Relaxed crystal structures

MgZnP4 (P41), relaxed in HSEsol:
{"group": "P4_1", "cell": {"a": 5.153, "c": 18.947}, "sites": [["Mg", "4a", 0.8679, 0.8641, 0.0495], ["Zn", "4a", 0.3695, 0.3296, 0.9499], ["P", "4a", 0.2144, 0.2112, 0.0635], ["P", "4a", 0.7009, 0.659, 0.9388], ["P", "4a", 0.0368, 0.511, 0.1298], ["P", "4a", 1.0254, 0.4928, 0.877]]}

Ga3AlP4 (Pmn21), relaxed in HSEsol:
{"group": "Pmn2_1", "cell": {"a": 7.658, "b": 6.626, "c": 6.31}, "sites": [["Al", "2a", 0, 0.8336, 0], ["Ga", "2a", 0, 0.1671, 0.5008], ["Ga", "4b", 0.2502, 0.3337, 0.0008], ["P", "2a", 0, 0.8336, 0.3748], ["P", "2a", 0, 0.1679, 0.8743], ["P", "4b", 0.2495, 0.3334, 0.3743]]}

CdSiP2 (Pna21), relaxed in HSEsol:
{"group": "Pna2_1", "cell": {"a": 6.592, "b": 7.908, "c": 6.391}, "sites": [["Si", "4a", 0.0684, 0.1262, 0], ["Cd", "4a", 0.0894, 0.622, 1.003], ["P", "4a", 0.0555, 0.1068, 0.3524], ["P", "4a", 0.1057, 0.6443, 0.3984]]}

MgSiP2 (Pna21), relaxed in HSEsol:
{"group": "Pna2_1", "cell": {"a": 6.529, "b": 8.011, "c": 6.307}, "sites": [["Si", "4a", 0.0693, 0.1261, 0], ["Mg", "4a", 0.0879, 0.62, 0.9957], ["P", "4a", 0.0516, 0.1073, 0.3557], ["P", "4a", 0.1028, 0.6462, 0.396]]}

MgCd3Si4P8 (P1), relaxed in HSEsol:
{"group": "P1", "cell": {"a": 6.58, "b": 7.922, "c": 6.375, "alpha": 89.97, "beta": 89.95, "gamma": 89.99}, "sites": [["Mg", "1a", 0.088, 0.6205, 0.998], ["Cd", "1a", 0.9126, 0.3807, 0.5015], ["Cd", "1a", 0.5904, 0.8745, 0.0005], ["Cd", "1a", 0.4112, 0.1209, 0.5016], ["Si", "1a", 0.0687, 0.1254, -0.001], ["Si", "1a", 0.9321, 0.8744, 0.4993], ["Si", "1a", 0.5689, 0.372, -0.0015], ["Si", "1a", 0.4316, 0.6254, 0.4988], ["P", "1a", 0.0548, 0.108, 0.3523], ["P", "1a", 0.948, 0.8915, 0.852], ["P", "1a", 0.5558, 0.3923, 0.3518], ["P", "1a", 0.4414, 0.6039, 0.8517], ["P", "1a", 0.1069, 0.6468, 0.3925], ["P", "1a", 0.8957, 0.3553, 0.8983], ["P", "1a", 0.6061, 0.8547, 0.3974], ["P", "1a", 0.3959, 0.1419, 0.8981]]}

CdSiP2 (Pca21), relaxed in HSEsol:
{"group": "Pca2_1", "cell": {"a": 6.578, "b": 7.942, "c": 12.722}, "sites": [["Si", "4a", 0.8838, 0.8756, 0], ["Cd", "4a", 0.8932, 0.3757, 0.0006], ["Si", "4a", 0.2389, 0.3754, 0.2504], ["Cd", "4a", 0.2329, 0.8721, 0.2513], ["P", "4a", 0.8735, 0.8545, 0.1773], ["P", "4a", 0.9148, 0.3973, 0.1989], ["P", "4a", 0.2517, 0.354, 0.426], ["P", "4a", 0.2888, 0.8952, 0.4487]]}

CdInAlSiP4 (Pc), relaxed in HSEsol:
{"group": "Pn", "cell": {"a": 6.477, "b": 6.786, "c": 7.873, "beta": 90.04}, "sites": [["Si", "2a", 0, 0.8277, 0.126], ["Al", "2a", 0.0007, 0.3225, 0.3736], ["In", "2a", 0.0008, 0.8454, 0.6238], ["Cd", "2a", 0.0048, 0.3342, 0.8776], ["P", "2a", 0.3468, 0.8142, 0.1146], ["P", "2a", 0.366, 0.316, 0.3947], ["P", "2a", 0.3921, 0.8595, 0.6362], ["P", "2a", 0.3952, 0.3436, 0.8553]]}

MgCdSi2P4 (Pc), relaxed in HSEsol:
{"group": "Pn", "cell": {"a": 6.357, "b": 6.56, "c": 7.949, "beta": 89.95}, "sites": [["Si", "2a", 0, 0.8188, 0.126], ["Si", "2a", -0.0002, 0.3184, 0.3739], ["Mg", "2a", 0.9986, 0.8375, 0.6209], ["Cd", "2a", 0.0012, 0.3387, 0.8784], ["P", "2a", 0.3537, 0.8073, 0.1062], ["P", "2a", 0.3536, 0.3016, 0.3923], ["P", "2a", 0.3945, 0.8549, 0.6457], ["P", "2a", 0.3998, 0.3542, 0.8555]]}

MgCd3Si4P8 (Cc), relaxed in HSEsol:
{"group": "Cc", "cell": {"a": 12.748, "b": 13.16, "c": 10.166, "beta": 128.81}, "sites": [["Mg", "4a", 0.31, 0.4185, 0.621], ["Cd", "4a", 0.8129, 0.4198, 0.622], ["Cd", "4a", 0.4415, 0.1709, 0.8781], ["Cd", "4a", 0.9396, 0.168, 0.8788], ["Si", "4a", 0.063, 0.4094, 0.1251], ["Si", "4a", 0.5638, 0.4091, 0.1274], ["Si", "4a", 0.1867, 0.1588, 0.3731], ["Si", "4a", 0.6878, 0.1595, 0.3748], ["P", "4a", 0.2297, 0.4046, 0.1058], ["P", "4a", 0.7306, 0.402, 0.1076], ["P", "4a", 0.373, 0.153, 0.3924], ["P", "4a", 0.8733, 0.1509, 0.393], ["P", "4a", 0.5201, 0.4286, 0.6463], ["P", "4a", 0.0221, 0.427, 0.644], ["P", "4a", 0.6282, 0.1777, 0.8548], ["P", "4a", 0.1271, 0.1776, 0.8566]]}

MgCd5Si6P12 (Pc), relaxed in HSEsol:
{"group": "Pn", "cell": {"a": 6.381, "b": 19.747, "c": 7.919, "beta": 89.99}, "sites": [["Mg", "2a", 0.9994, 0.2792, 0.6215], ["Cd", "2a", 0.0033, 0.6133, 0.6224], ["Cd", "2a", 0.0025, 0.9463, 0.6218], ["Cd", "2a", 0.0019, 0.1142, 0.8775], ["Cd", "2a", 0.0029, 0.4458, 0.8761], ["Cd", "2a", 0.0028, 0.7792, 0.8815], ["Si", "2a", 0, 0.2729, 0.127], ["Si", "2a", 0.0007, 0.6061, 0.1265], ["Si", "2a", -0.0003, 0.9396, 0.1256], ["Si", "2a", -0.0004, 0.1062, 0.3733], ["Si", "2a", 0.0005, 0.4396, 0.374], ["Si", "2a", 0, 0.7727, 0.3749], ["P", "2a", 0.3529, 0.268, 0.1086], ["P", "2a", 0.3532, 0.6031, 0.1053], ["P", "2a", 0.3525, 0.935, 0.1065], ["P", "2a", 0.3526, 0.1019, 0.3931], ["P", "2a", 0.3535, 0.4354, 0.3934], ["P", "2a", 0.3524, 0.7669, 0.3929], ["P", "2a", 0.3938, 0.2857, 0.6473], ["P", "2a", 0.3995, 0.6183, 0.6442], ["P", "2a", 0.3986, 0.9515, 0.6435], ["P", "2a", 0.3984, 0.1185, 0.8552], ["P", "2a", 0.3991, 0.4517, 0.8561], ["P", "2a", 0.3994, 0.785, 0.8565]]}

MgCd5Si6P12 (P1), relaxed in HSEsol:
{"group": "P1", "cell": {"a": 9.166, "b": 10.298, "c": 12.116, "alpha": 98.95, "beta": 91.36, "gamma": 117.33}, "sites": [["Mg", "1a", 0.5131, 0.8641, 0.4851], ["Mg", "1a", 0.5706, 0.8058, 0.927], ["Cd", "1a", 0.1813, 0.1987, 0.8214], ["Cd", "1a", 0.8483, 0.5331, 0.1548], ["Cd", "1a", 0.241, 0.1396, 0.2619], ["Cd", "1a", 0.9079, 0.4739, 0.5956], ["Cd", "1a", 0.5948, 0.5295, 0.4075], ["Cd", "1a", 0.265, 0.8623, 0.7389], ["Cd", "1a", 0.9277, 0.1924, 0.0726], ["Cd", "1a", 0.9862, 0.1343, 0.514], ["Cd", "1a", 0.6552, 0.4706, 0.8476], ["Cd", "1a", 0.3238, 0.8021, 0.1799], ["Si", "1a", 0.685, 0.1895, 0.3147], ["Si", "1a", 0.3518, 0.5209, 0.6486], ["Si", "1a", 0.0185, 0.8551, 0.9811], ["Si", "1a", 0.0649, 0.8099, 0.4358], ["Si", "1a", 0.7305, 0.1432, 0.7686], ["Si", "1a", 0.3969, 0.4758, 0.1032], ["Si", "1a", 0.7697, 0.8569, 0.2298], ["Si", "1a", 0.4356, 0.1902, 0.5641], ["Si", "1a", 0.1025, 0.5229, 0.898], ["Si", "1a", 0.8148, 0.8114, 0.6849], ["Si", "1a", 0.4814, 0.1451, 0.0183], ["Si", "1a", 0.148, 0.4771, 0.352], ["P", "1a", 0.9306, 0.3149, 0.4218], ["P", "1a", 0.5973, 0.6498, 0.7556], ["P", "1a", 0.2646, 0.9811, 0.088], ["P", "1a", 0.3038, 0.9442, 0.5497], ["P", "1a", 0.9675, 0.2772, 0.8846], ["P", "1a", 0.6342, 0.6113, 0.2187], ["P", "1a", 0.0024, 0.9569, 0.3501], ["P", "1a", 0.6688, 0.2915, 0.6839], ["P", "1a", 0.3369, 0.6227, 0.0159], ["P", "1a", 0.0401, 0.9195, 0.8127], ["P", "1a", 0.7061, 0.2541, 0.1467], ["P", "1a", 0.3708, 0.5881, 0.4816], ["P", "1a", 0.7612, 0.9858, 0.6318], ["P", "1a", 0.4323, 0.3219, 0.9663], ["P", "1a", 0.1001, 0.6549, 0.2993], ["P", "1a", 0.5026, 0.2523, 0.3961], ["P", "1a", 0.1698, 0.5845, 0.7298], ["P", "1a", 0.8323, 0.9141, 0.0602], ["P", "1a", 0.8622, 0.6812, 0.5362], ["P", "1a", 0.53, 0.0153, 0.8703], ["P", "1a", 0.1941, 0.3463, 0.203], ["P", "1a", 0.2641, 0.2759, 0.6327], ["P", "1a", 0.9325, 0.6105, 0.9663], ["P", "1a", 0.6008, 0.9451, 0.2996]]}

MgCd3Si4P8 (P-4), relaxed in HSEsol:
{"group": "P-4", "cell": {"a": 5.652, "c": 10.362}, "sites": [["Mg", "1a", 0, 0, 0], ["Cd", "1d", 0.5, 0.5, 0.5], ["Cd", "2g", 0, 0.5, 0.247], ["Si", "1b", 0, 0, 0.5], ["Si", "1c", 0.5, 0.5, 0], ["Si", "2g", 0, 0.5, 0.7504], ["P", "4h", 0.2942, 0.2471, 0.1229], ["P", "4h", 0.7935, 0.7506, 0.6256]]}

MgCd3Si4P8 (C2), relaxed in HSEsol:
{"group": "C2", "cell": {"a": 7.993, "b": 10.366, "c": 7.988, "beta": 90.01}, "sites": [["Mg", "2a", 0, 0, 0], ["Cd", "2b", 0, 0.502, 0.5], ["Cd", "4c", 0.7524, 0.2511, 0.2469], ["Si", "2a", 0, 0.5017, 0], ["Si", "2b", 0, 0.0006, 0.5], ["Si", "4c", 0.7493, 0.7512, 0.2513], ["P", "4c", 0.0234, 0.1236, 0.2704], ["P", "4c", 0.5217, 0.1273, 0.7724], ["P", "4c", 0.2713, 0.8784, 0.975], ["P", "4c", 0.7716, 0.8756, 0.4798]]}
